Relaxed structures from a DFT study of Mn at the coincidence interface of Ru(0001) with O-terminated α-quartz SiO2(0001)

They can include metastable forms and reference structures, such as a clean host or a free molecule. Learned potentials proposed many of the starting structures, and made any amorphous part.

A periodic cell (MnO48Ru90Si20, net moment 2.3 μB), relaxed in r2SCAN with the first 25 atoms held:
159
Lattice="9.4652 2.342 0 -6.7608 7.0261 0 0.3336 -0.0335 25.4261" pbc="T T T"
Si 2.09 1.326 21.896
Si 6.592 3.058 21.914
Si 3.557 6.033 21.892
Si -1.089 5.077 21.99
O 6.552 4.449 22.728
O 3.452 4.636 22.679
O 1.813 2.608 22.83
O -4.709 7.048 22.891
O 6.249 1.89 23.028
O -1.665 6.231 23.013
O 3.222 7.204 22.991
O -0.812 3.856 23.058
Ru -3.401 7.061 24.588
Ru -0.599 7.055 24.646
Ru 7.449 2.318 24.739
Ru -0.624 2.4 24.715
Ru 2.076 2.408 24.726
Ru 4.856 2.367 24.683
Ru -1.95 4.682 24.677
Ru 0.694 4.678 24.705
Ru 3.458 4.68 24.659
Ru 6.185 4.686 24.655
Ru 2.101 7.044 24.679
Ru -5.979 7.071 24.673
Ru 4.692 7.06 24.674
Ru 1.759 0.834 1.29
Ru -2.32 3.18 1.299
Ru 0.398 3.176 1.322
Ru 3.114 3.181 1.306
Ru 5.804 3.203 1.318
Ru 8.519 3.179 1.295
Ru -3.664 5.54 1.264
Ru -0.964 5.541 1.288
Ru 1.75 5.521 1.281
Ru 4.458 5.526 1.281
Ru -2.304 7.859 1.278
Ru 0.396 7.864 1.329
Ru 3.084 7.872 1.312
Ru 1.755 2.404 3.43
Ru 4.447 2.406 3.435
Ru 7.161 2.418 3.443
Ru 3.1 4.749 3.438
Ru -2.32 4.753 3.417
Ru 0.399 4.755 3.424
Ru 5.793 4.757 3.431
Ru -6.364 7.101 3.434
Ru -3.657 7.093 3.432
Ru -0.961 7.093 3.436
Ru 1.745 7.084 3.435
Ru 4.456 7.09 3.427
Ru -0.961 2.406 3.462
Ru 1.751 0.847 5.592
Ru -2.315 3.192 5.569
Ru 0.394 3.193 5.575
Ru 3.102 3.193 5.572
Ru 5.797 3.191 5.597
Ru 8.508 3.189 5.571
Ru -3.668 5.538 5.569
Ru -0.961 5.533 5.585
Ru 1.747 5.533 5.573
Ru 4.446 5.537 5.572
Ru -2.313 7.875 5.572
Ru 0.389 7.871 5.569
Ru 3.099 7.872 5.581
Ru 0.404 0.077 7.697
Ru -0.963 2.414 7.715
Ru 1.745 2.406 7.7
Ru 4.453 2.405 7.737
Ru 7.147 2.413 7.701
Ru 5.791 4.745 7.7
Ru -2.309 4.756 7.697
Ru 0.383 4.758 7.698
Ru 3.104 4.755 7.725
Ru -3.657 7.103 7.729
Ru -0.974 7.103 7.723
Ru 1.737 7.103 7.712
Ru 4.452 7.089 7.718
Ru -2.311 3.175 9.816
Ru 0.37 3.169 9.812
Ru 8.498 3.211 9.808
Ru 1.76 5.533 9.825
Ru 0.363 7.873 9.85
Ru 3.091 7.867 9.809
Ru 1.773 0.847 9.871
Ru 3.11 3.204 9.858
Ru 5.802 3.182 9.889
Ru 4.438 5.524 9.863
Ru -3.663 5.555 9.853
Ru -0.972 5.555 9.856
Ru -2.322 7.869 9.904
Ru 0.348 0.044 11.813
Ru 0.419 4.723 11.804
Ru 1.691 7.1 11.841
Ru 1.715 2.424 11.862
Ru 7.247 2.447 11.896
Ru 4.431 2.537 11.949
Ru -2.314 4.668 11.855
Ru 3.02 4.734 11.942
Ru 5.803 4.81 11.905
Ru 4.43 7.158 11.852
Ru -3.736 6.991 12.046
Ru -0.859 7.056 12.005
Mn -0.941 2.441 12.088
O -2.238 7.978 13.377
O 8.874 2.181 13.592
O -3.018 3.63 13.558
O 1.539 4.534 13.567
O 0.472 6.916 13.648
O -4.548 5.734 13.705
O 3.922 3.33 13.794
O -0.73 2.417 13.905
Si -0.293 1.057 14.641
Si 4.506 2.093 14.643
Si -3.707 4.662 14.614
Si 1.065 5.724 14.594
O 1.262 1.235 15.07
O 5.987 2.482 15.132
O 2.296 6.366 15.406
O -2.552 5.414 15.456
O 4.866 6.146 15.646
O 0.031 5.102 15.654
O 3.672 1.547 15.903
O 8.405 2.988 16.006
Si 2.142 1.329 16.414
Si 6.917 2.573 16.454
Si -1.353 5.002 16.465
Si 3.477 6.051 16.452
O -1.552 3.511 17.042
O 3.282 4.577 17.073
O 0.096 8.15 17.142
O -4.75 6.999 17.259
O 1.697 2.554 17.376
O 6.451 3.702 17.516
O -1.352 6.028 17.709
O 3.453 7.092 17.674
Si -2.239 2.611 18.199
Si 2.387 3.786 18.164
Si -0.715 7.38 18.304
Si -5.478 6.093 18.379
O 1.252 4.727 18.838
O 4.841 1.238 18.889
O 6.107 5.808 18.978
O 2.675 9.119 19.023
O -1.113 2.119 19.251
O 3.313 3.284 19.372
O -4.361 5.801 19.517
O 0.343 7.082 19.483
Si 4.307 2.222 20.047
Si 1.156 5.814 20.043
Si -0.42 0.912 20.075
Si -3.566 4.547 20.157
O 2.624 6.199 20.573
O 0.963 1.376 20.744
O 5.527 3.032 20.708
O -2.118 4.93 20.765
O 3.539 1.366 21.176
O 8.044 2.753 21.244
O 0.363 5.307 21.351
O 5.055 6.296 21.374

A periodic cell (MnO48Ru90Si20, net moment 3.7 μB), relaxed in r2SCAN with the first 25 atoms held:
159
Lattice="9.4652 2.342 0 -6.7608 7.0261 0 0.3336 -0.0335 25.4261" pbc="T T T"
Si 2.09 1.326 21.896
Si 6.592 3.058 21.914
Si 3.557 6.033 21.892
Si -1.089 5.077 21.99
O 6.552 4.449 22.728
O 3.452 4.636 22.679
O 1.813 2.608 22.83
O -4.709 7.048 22.891
O 6.249 1.89 23.028
O -1.665 6.231 23.013
O 3.222 7.204 22.991
O -0.812 3.856 23.058
Ru -3.401 7.061 24.588
Ru -0.599 7.055 24.646
Ru 7.449 2.318 24.739
Ru -0.624 2.4 24.715
Ru 2.076 2.408 24.726
Ru 4.856 2.367 24.683
Ru -1.95 4.682 24.677
Ru 0.694 4.678 24.705
Ru 3.458 4.68 24.659
Ru 6.185 4.686 24.655
Ru 2.101 7.044 24.679
Ru -5.979 7.071 24.673
Ru 4.692 7.06 24.674
Ru 1.762 0.841 1.285
Ru -2.321 3.185 1.302
Ru 0.4 3.182 1.32
Ru 3.113 3.187 1.302
Ru 5.806 3.209 1.315
Ru 8.522 3.183 1.296
Ru -3.662 5.546 1.263
Ru -0.963 5.549 1.285
Ru 1.75 5.525 1.279
Ru 4.461 5.533 1.28
Ru -2.303 7.868 1.278
Ru 0.398 7.87 1.327
Ru 3.084 7.878 1.309
Ru 0.399 0.088 3.431
Ru -0.957 2.418 3.442
Ru 1.759 2.42 3.443
Ru 4.448 2.418 3.424
Ru 7.166 2.43 3.444
Ru -2.319 4.768 3.416
Ru 0.404 4.769 3.42
Ru 3.102 4.765 3.43
Ru 5.795 4.771 3.433
Ru -3.653 7.106 3.423
Ru -0.96 7.107 3.432
Ru 1.748 7.097 3.434
Ru 4.458 7.104 3.422
Ru 1.758 0.867 5.571
Ru -2.312 3.216 5.563
Ru 0.4 3.213 5.567
Ru 3.104 3.214 5.567
Ru 5.805 3.211 5.574
Ru 8.514 3.209 5.581
Ru -3.661 5.561 5.567
Ru -0.961 5.559 5.569
Ru 1.748 5.552 5.582
Ru 4.456 5.561 5.565
Ru -2.311 7.896 5.585
Ru 0.391 7.895 5.567
Ru 3.103 7.894 5.576
Ru 0.415 0.11 7.7
Ru -0.955 2.444 7.692
Ru 1.752 2.436 7.705
Ru 4.454 2.439 7.705
Ru 7.147 2.442 7.705
Ru -2.303 4.789 7.706
Ru 0.385 4.783 7.695
Ru 3.113 4.787 7.696
Ru 5.805 4.766 7.705
Ru -3.654 7.131 7.734
Ru -0.97 7.125 7.717
Ru 1.737 7.135 7.699
Ru 4.462 7.118 7.71
Ru -2.319 3.218 9.808
Ru 0.424 3.192 9.797
Ru 3.06 3.228 9.803
Ru 8.508 3.235 9.811
Ru 4.47 5.54 9.844
Ru 1.764 5.573 9.792
Ru 0.367 7.909 9.837
Ru 3.101 7.885 9.786
Ru 1.796 0.914 9.87
Ru 5.808 3.2 9.871
Ru -3.669 5.583 9.861
Ru -0.981 5.602 9.864
Ru -2.329 7.905 9.915
Ru 0.361 0.05 11.792
Ru -0.903 2.447 11.825
Ru 0.456 4.766 11.771
Ru 1.707 7.149 11.822
Ru 4.402 7.138 11.844
Ru 4.283 2.535 11.857
Ru 7.247 2.485 11.889
Ru -2.323 4.692 11.862
Ru 3.049 4.832 11.857
Ru 5.874 4.811 11.897
Ru -3.658 7.005 12.109
Ru -0.877 7.056 12.057
Mn 1.623 2.519 13.134
O 8.833 2.182 13.575
O -2.966 3.588 13.6
O 1.573 4.539 13.619
O 0.522 6.919 13.62
O -2.173 7.449 13.65
O -4.598 5.644 13.702
O -0.445 2.436 13.822
O 3.547 2.751 13.805
Si -0.331 1.03 14.626
Si -3.786 4.559 14.62
Si 1.006 5.723 14.611
Si 4.434 1.707 14.67
O 1.235 1.18 15.115
O 5.815 2.44 15.097
O -0.134 5.076 15.535
O 2.15 6.359 15.541
O -2.744 5.304 15.601
O 4.718 5.995 15.554
O 8.253 3.055 15.928
O 3.654 1.297 16.029
Si 6.781 2.576 16.393
Si 2.11 1.173 16.493
Si -1.435 4.95 16.473
Si 3.397 5.931 16.468
O 3.166 4.428 17
O -1.537 3.455 17.069
O 0.037 8.156 17.095
O -4.919 6.814 17.225
O 1.679 2.383 17.474
O 6.35 3.7 17.474
O -1.343 5.99 17.698
O 3.468 6.883 17.763
Si 2.356 3.676 18.181
Si 7.209 4.88 18.193
Si -0.707 7.346 18.279
Si 3.941 8.272 18.425
O 4.86 1.173 18.925
O 1.241 4.627 18.873
O 6.131 5.737 19.019
O 2.657 8.962 19.107
O -1.12 1.97 19.19
O 3.354 3.253 19.357
O 0.403 7.036 19.401
O -4.334 5.742 19.502
Si 1.17 5.771 20.029
Si -0.413 0.827 20.087
Si 4.33 2.191 20.054
Si -3.546 4.5 20.17
O 2.637 6.164 20.56
O 0.972 1.342 20.724
O 5.55 3.016 20.691
O -2.101 4.907 20.758
O 3.546 1.364 21.19
O 8.056 2.735 21.281
O 0.359 5.333 21.35
O 5.062 6.291 21.394

A periodic cell (MnO48Ru91Si20, net moment 3.6 μB), relaxed in r2SCAN with the first 25 atoms held:
160
Lattice="9.4652 2.342 0 -6.7608 7.0261 0 0.3336 -0.0335 25.4261" pbc="T T T"
Si 2.09 1.326 21.896
Si 6.592 3.058 21.914
Si 3.557 6.033 21.892
Si -1.089 5.077 21.99
O 6.552 4.449 22.728
O 3.452 4.636 22.679
O 1.813 2.608 22.83
O -4.709 7.048 22.891
O 6.249 1.89 23.028
O -1.665 6.231 23.013
O 3.222 7.204 22.991
O -0.812 3.856 23.058
Ru -3.401 7.061 24.588
Ru -0.599 7.055 24.646
Ru 7.449 2.318 24.739
Ru -0.624 2.4 24.715
Ru 2.076 2.408 24.726
Ru 4.856 2.367 24.683
Ru -1.95 4.682 24.677
Ru 0.694 4.678 24.705
Ru 3.458 4.68 24.659
Ru 6.185 4.686 24.655
Ru 2.101 7.044 24.679
Ru -5.979 7.071 24.673
Ru 4.692 7.06 24.674
Ru 1.754 0.834 1.285
Ru -2.327 3.18 1.297
Ru 0.392 3.177 1.319
Ru 3.107 3.181 1.299
Ru 5.797 3.203 1.312
Ru 8.514 3.177 1.29
Ru -3.67 5.538 1.258
Ru -0.969 5.541 1.281
Ru 1.744 5.52 1.273
Ru 4.453 5.526 1.274
Ru -2.309 7.859 1.273
Ru 0.391 7.864 1.323
Ru 3.077 7.873 1.303
Ru -0.976 2.404 3.436
Ru 1.741 2.404 3.421
Ru 4.433 2.406 3.425
Ru 7.146 2.416 3.433
Ru -2.337 4.751 3.407
Ru 0.387 4.755 3.417
Ru 3.086 4.751 3.426
Ru 5.778 4.76 3.423
Ru -6.38 7.098 3.428
Ru -3.671 7.092 3.414
Ru -0.974 7.093 3.419
Ru 1.733 7.082 3.425
Ru 4.439 7.089 3.42
Ru -2.336 7.872 5.549
Ru 1.724 0.847 5.567
Ru -2.337 3.192 5.556
Ru 0.369 3.191 5.557
Ru 3.074 3.193 5.555
Ru 5.774 3.19 5.565
Ru 8.484 3.189 5.555
Ru -3.692 5.532 5.551
Ru -0.986 5.53 5.55
Ru 1.724 5.53 5.56
Ru 4.423 5.536 5.562
Ru 0.369 7.875 5.558
Ru 3.074 7.872 5.564
Ru 0.364 0.07 7.692
Ru -0.995 2.411 7.689
Ru 1.705 2.41 7.683
Ru 4.415 2.412 7.693
Ru 7.119 2.416 7.688
Ru 5.762 4.748 7.692
Ru -2.345 4.756 7.681
Ru 0.351 4.755 7.684
Ru 3.064 4.752 7.697
Ru -3.707 7.098 7.676
Ru -0.993 7.098 7.672
Ru 1.71 7.097 7.689
Ru 4.41 7.093 7.698
Ru 1.72 0.849 9.84
Ru -2.348 3.189 9.807
Ru 0.328 3.19 9.813
Ru 3.064 3.2 9.824
Ru 8.463 3.205 9.81
Ru 1.708 5.531 9.821
Ru 4.394 5.535 9.842
Ru -3.714 5.554 9.815
Ru -1.002 5.551 9.815
Ru -2.355 7.867 9.802
Ru 0.344 7.877 9.814
Ru 3.058 7.864 9.828
Ru 5.745 3.18 9.851
Ru 0.329 0.071 11.817
Ru 1.669 2.435 11.831
Ru 7.129 2.426 11.833
Ru -2.394 4.732 11.82
Ru 0.357 4.742 11.822
Ru 5.775 4.788 11.84
Ru 1.637 7.077 11.848
Ru -1.017 2.415 11.886
Ru 4.385 2.435 11.929
Ru 2.981 4.741 11.881
Ru -3.686 7.122 11.878
Ru -1.026 7.139 11.854
Ru 4.438 7.084 11.903
O -3.543 3.958 13.445
O -2.175 7.93 13.521
O 1.419 4.395 13.611
O 9.294 2.349 13.78
O 3.958 3.355 13.761
O -1.087 2.432 13.925
O 1.207 7.03 13.974
Mn 2.994 7.66 14.275
Si 4.521 2.129 14.648
Si 1.343 5.556 14.708
Si -0.315 1.319 14.757
O -4.789 5.777 14.825
Si -3.638 4.652 14.918
O 1.17 1.729 15.225
O 5.994 2.553 15.176
O -2.22 5.262 15.374
O 2.844 5.952 15.358
O 3.652 1.671 15.934
O 0.337 5.229 15.906
O 8.428 2.994 16.05
O 5.341 5.89 16.027
Si 2.14 1.511 16.494
Si 6.921 2.625 16.493
Si -1.137 5.01 16.55
Si 3.867 5.88 16.674
O -1.32 3.524 17.145
O 0.087 8.203 17.189
O -4.798 7.15 17.281
O 3.522 4.528 17.424
O 1.748 2.662 17.555
O 6.516 3.761 17.562
O 3.553 7.151 17.595
O -1.358 6.085 17.73
Si -2.156 2.658 18.239
Si -0.765 7.458 18.34
Si 2.415 3.847 18.391
Si -5.46 6.163 18.367
O 4.76 1.326 18.863
O 1.261 4.871 18.86
O 6.16 5.892 18.929
O 2.652 9.102 19.021
O -1.1 2.135 19.338
O -4.342 5.85 19.496
O 0.254 7.171 19.559
O 3.194 3.317 19.679
Si -0.414 0.888 20.103
Si 4.284 2.223 20.127
Si -3.559 4.587 20.143
Si 1.127 5.926 20.09
O 2.605 6.29 20.592
O 0.994 1.342 20.719
O 5.553 3.02 20.692
O -2.114 4.953 20.759
O 3.576 1.302 21.235
O 8.057 2.73 21.27
O 5.041 6.285 21.316
O 0.366 5.334 21.372

A periodic cell (MnO48Ru91Si20, net moment 4.6 μB), relaxed in r2SCAN with the first 25 atoms held:
160
Lattice="9.4652 2.342 0 -6.7608 7.0261 0 0.3336 -0.0335 25.4261" pbc="T T T"
Si 2.09 1.326 21.896
Si 6.592 3.058 21.914
Si 3.557 6.033 21.892
Si -1.089 5.077 21.99
O 6.552 4.449 22.728
O 3.452 4.636 22.679
O 1.813 2.608 22.83
O -4.709 7.048 22.891
O 6.249 1.89 23.028
O -1.665 6.231 23.013
O 3.222 7.204 22.991
O -0.812 3.856 23.058
Ru -3.401 7.061 24.588
Ru -0.599 7.055 24.646
Ru 7.449 2.318 24.739
Ru -0.624 2.4 24.715
Ru 2.076 2.408 24.726
Ru 4.856 2.367 24.683
Ru -1.95 4.682 24.677
Ru 0.694 4.678 24.705
Ru 3.458 4.68 24.659
Ru 6.185 4.686 24.655
Ru 2.101 7.044 24.679
Ru -5.979 7.071 24.673
Ru 4.692 7.06 24.674
Ru 1.771 0.825 1.286
Ru -2.31 3.171 1.3
Ru 0.409 3.167 1.321
Ru 3.122 3.171 1.301
Ru 5.815 3.194 1.315
Ru 8.529 3.168 1.293
Ru -3.655 5.53 1.259
Ru -0.954 5.532 1.284
Ru 1.759 5.511 1.275
Ru 4.468 5.517 1.277
Ru -2.293 7.85 1.276
Ru 0.406 7.855 1.324
Ru 3.094 7.862 1.308
Ru -0.937 2.383 3.444
Ru 1.779 2.384 3.429
Ru 4.469 2.383 3.426
Ru 7.185 2.393 3.441
Ru -2.297 4.732 3.415
Ru 0.423 4.733 3.421
Ru 3.125 4.729 3.432
Ru 5.815 4.738 3.427
Ru -6.342 7.077 3.431
Ru -3.634 7.069 3.423
Ru -0.936 7.07 3.429
Ru 1.769 7.06 3.429
Ru 4.478 7.068 3.423
Ru 1.789 0.809 5.567
Ru -2.274 3.158 5.564
Ru 0.433 3.158 5.567
Ru 3.138 3.156 5.561
Ru 5.836 3.153 5.571
Ru 8.546 3.152 5.562
Ru -3.628 5.5 5.56
Ru -0.922 5.495 5.566
Ru 1.782 5.494 5.57
Ru 4.485 5.5 5.568
Ru -2.275 7.835 5.563
Ru 0.429 7.834 5.563
Ru 3.135 7.835 5.576
Ru 4.504 2.348 7.699
Ru -0.905 2.366 7.697
Ru 1.788 2.353 7.692
Ru 7.2 2.358 7.692
Ru -2.254 4.708 7.702
Ru 0.434 4.705 7.7
Ru 3.151 4.713 7.702
Ru 5.85 4.707 7.684
Ru -6.302 7.048 7.692
Ru -3.606 7.046 7.707
Ru -0.916 7.042 7.707
Ru 1.791 7.045 7.705
Ru 4.508 7.043 7.708
Ru -2.245 3.132 9.819
Ru 0.45 3.122 9.835
Ru 3.158 3.144 9.8
Ru 5.854 3.129 9.83
Ru 8.575 3.129 9.792
Ru 1.815 5.474 9.835
Ru 4.503 5.476 9.848
Ru 0.434 7.797 9.84
Ru 3.159 7.798 9.818
Ru 1.834 0.788 9.86
Ru -3.599 5.484 9.85
Ru -0.906 5.493 9.881
Ru -2.248 7.798 9.873
Ru 7.241 2.363 11.813
Ru 5.879 4.688 11.835
Ru -6.334 6.986 11.81
Ru -0.922 2.279 11.851
Ru 1.829 2.37 11.856
Ru 4.481 2.407 11.859
Ru -2.25 4.604 11.887
Ru 0.509 4.669 11.859
Ru 3.172 4.66 11.866
Ru 1.782 7.032 11.861
Ru 4.528 7.075 11.872
Ru -3.654 6.944 12.014
Ru -0.808 7.026 11.996
O -2.28 7.905 13.443
O 3.478 3.198 13.609
O -4.413 5.799 13.68
O 0.429 7.121 13.723
O 2.638 8.865 13.702
O -1.414 1.736 13.844
O -2.487 4.127 13.931
O 1.011 4.559 13.903
Mn -0.598 3.491 14.343
Si 4.207 2.09 14.557
Si 8.966 3.007 14.667
Si -3.711 4.811 14.741
Si 0.798 5.939 14.748
O 5.6 2.623 15.181
O 0.708 1.612 15.28
O 4.681 6.09 15.355
O 2.063 6.335 15.636
O -0.425 5.408 15.719
O 3.287 1.584 15.769
O 8.157 2.478 15.946
O -3.03 5.535 16.035
Si 6.625 2.453 16.421
Si 3.447 6.03 16.4
Si 1.835 1.511 16.46
Si -1.644 5.113 16.744
O -1.597 3.501 17.012
O 3.36 4.572 17.092
O -0.334 8.021 17.069
O -5.036 7.174 17.274
O 1.589 2.738 17.467
O 6.44 3.648 17.495
O 3.599 7.087 17.593
O -1.477 5.923 18.11
Si 2.387 3.923 18.217
Si 7.229 4.879 18.187
Si -5.49 6.089 18.374
Si -0.89 7.393 18.442
O 1.281 4.96 18.78
O 4.68 1.315 18.92
O 6.149 5.76 18.982
O 2.649 8.959 19.125
O -1.065 2.017 19.163
O -4.284 5.803 19.42
O 3.244 3.405 19.472
O 0.281 7.244 19.541
Si -0.405 0.847 20.081
Si 4.25 2.32 20.102
Si -3.551 4.538 20.127
Si 1.13 5.959 20.055
O 2.598 6.29 20.599
O 0.99 1.341 20.706
O 5.544 3.063 20.686
O -2.126 4.911 20.776
O 3.554 1.419 21.229
O 8.049 2.765 21.259
O 0.34 5.341 21.31
O 5.031 6.295 21.315

A periodic cell (MnO48Ru90Si20, net moment 0.8 μB), relaxed in r2SCAN with the first 25 atoms held:
159
Lattice="9.4652 2.342 0 -6.7608 7.0261 0 0.3336 -0.0335 25.4261" pbc="T T T"
Si 2.09 1.326 21.896
Si 6.592 3.058 21.914
Si 3.557 6.033 21.892
Si -1.089 5.077 21.99
O 6.552 4.449 22.728
O 3.452 4.636 22.679
O 1.813 2.608 22.83
O -4.709 7.048 22.891
O 6.249 1.89 23.028
O -1.665 6.231 23.013
O 3.222 7.204 22.991
O -0.812 3.856 23.058
Ru -3.401 7.061 24.588
Ru -0.599 7.055 24.646
Ru 7.449 2.318 24.739
Ru -0.624 2.4 24.715
Ru 2.076 2.408 24.726
Ru 4.856 2.367 24.683
Ru -1.95 4.682 24.677
Ru 0.694 4.678 24.705
Ru 3.458 4.68 24.659
Ru 6.185 4.686 24.655
Ru 2.101 7.044 24.679
Ru -5.979 7.071 24.673
Ru 4.692 7.06 24.674
Ru 1.762 0.834 1.291
Ru -2.32 3.179 1.302
Ru 0.4 3.176 1.324
Ru 3.114 3.18 1.305
Ru 5.804 3.202 1.318
Ru 8.521 3.176 1.297
Ru -3.663 5.539 1.266
Ru -0.963 5.542 1.286
Ru 1.751 5.519 1.281
Ru 4.459 5.526 1.28
Ru -2.302 7.858 1.28
Ru 0.397 7.862 1.328
Ru 3.086 7.871 1.31
Ru -0.957 2.402 3.446
Ru 1.76 2.406 3.438
Ru 4.45 2.403 3.434
Ru 7.163 2.413 3.445
Ru 3.103 4.749 3.441
Ru -2.32 4.75 3.42
Ru 0.403 4.754 3.429
Ru 5.795 4.757 3.434
Ru -6.36 7.097 3.438
Ru -3.654 7.09 3.433
Ru -0.955 7.09 3.441
Ru 1.749 7.081 3.437
Ru 4.455 7.086 3.432
Ru 1.755 0.843 5.58
Ru -2.311 3.188 5.567
Ru 0.399 3.187 5.574
Ru 3.106 3.189 5.574
Ru 5.801 3.187 5.585
Ru 8.513 3.183 5.569
Ru -3.663 5.532 5.571
Ru -0.958 5.53 5.571
Ru 1.75 5.526 5.591
Ru 4.454 5.533 5.577
Ru -2.308 7.871 5.571
Ru 0.394 7.871 5.57
Ru 3.102 7.87 5.585
Ru 0.409 0.073 7.711
Ru -0.96 2.407 7.703
Ru 1.752 2.401 7.705
Ru 4.459 2.399 7.729
Ru 7.157 2.41 7.71
Ru -2.302 4.748 7.703
Ru 5.799 4.737 7.714
Ru 0.396 4.756 7.699
Ru 3.097 4.754 7.72
Ru -3.651 7.094 7.72
Ru -0.967 7.099 7.715
Ru 1.743 7.082 7.703
Ru 4.46 7.085 7.717
Ru -2.315 3.174 9.824
Ru 0.391 3.176 9.815
Ru 8.514 3.196 9.824
Ru 3.106 7.848 9.811
Ru 0.373 7.865 9.847
Ru 1.788 0.827 9.869
Ru 3.115 3.2 9.858
Ru 5.803 3.163 9.888
Ru -3.642 5.547 9.855
Mn 1.767 5.529 9.86
Ru 4.438 5.519 9.862
Ru -0.96 5.564 9.852
Ru -2.318 7.869 9.896
Ru 0.437 4.726 11.791
Ru -6.401 7.046 11.82
Ru 1.701 7.077 11.833
Ru 4.452 7.144 11.85
Ru -0.933 2.413 11.871
Ru 1.725 2.42 11.851
Ru 7.262 2.425 11.896
Ru 4.444 2.522 11.948
Ru -2.303 4.658 11.864
Ru 5.816 4.801 11.904
Ru 3.028 4.724 11.965
Ru -0.851 7.054 12.003
Ru -3.724 6.983 12.056
O -2.24 7.969 13.38
O 8.868 2.166 13.59
O -3.034 3.646 13.564
O 1.537 4.526 13.569
O 0.459 6.902 13.646
O -4.553 5.755 13.709
O -0.784 2.4 13.833
O 3.912 3.323 13.784
Si -0.326 1.068 14.614
Si 4.486 2.087 14.642
Si -3.723 4.676 14.619
Si 1.051 5.713 14.594
O 1.223 1.279 15.055
O 5.961 2.48 15.141
O 2.269 6.362 15.419
O -2.571 5.421 15.473
O 0.011 5.079 15.643
O 4.843 6.155 15.64
O 3.639 1.543 15.892
O 8.376 3.014 15.986
Si 2.107 1.336 16.401
Si 6.901 2.58 16.454
Si -1.364 5 16.469
Si 3.46 6.048 16.455
O -1.566 3.51 17.047
O 3.274 4.57 17.07
O 0.1 8.155 17.143
O -4.79 6.996 17.23
O 1.681 2.553 17.381
O 6.438 3.701 17.525
O -1.343 6.028 17.709
O 3.441 7.083 17.682
Si -2.248 2.61 18.205
Si 2.381 3.782 18.165
Si -0.709 7.382 18.305
Si -5.489 6.091 18.372
O 1.251 4.726 18.841
O 4.844 1.236 18.889
O 6.1 5.808 18.985
O 2.67 9.118 19.026
O -1.118 2.118 19.254
O 3.312 3.279 19.369
O -4.357 5.808 19.499
O 0.347 7.084 19.483
Si 4.308 2.22 20.046
Si 1.157 5.814 20.044
Si -0.422 0.912 20.077
Si -3.569 4.556 20.155
O 2.625 6.197 20.573
O 0.962 1.377 20.744
O 5.527 3.031 20.708
O -2.119 4.936 20.764
O 3.539 1.365 21.175
O 8.044 2.752 21.247
O 0.363 5.309 21.352
O 5.052 6.31 21.375
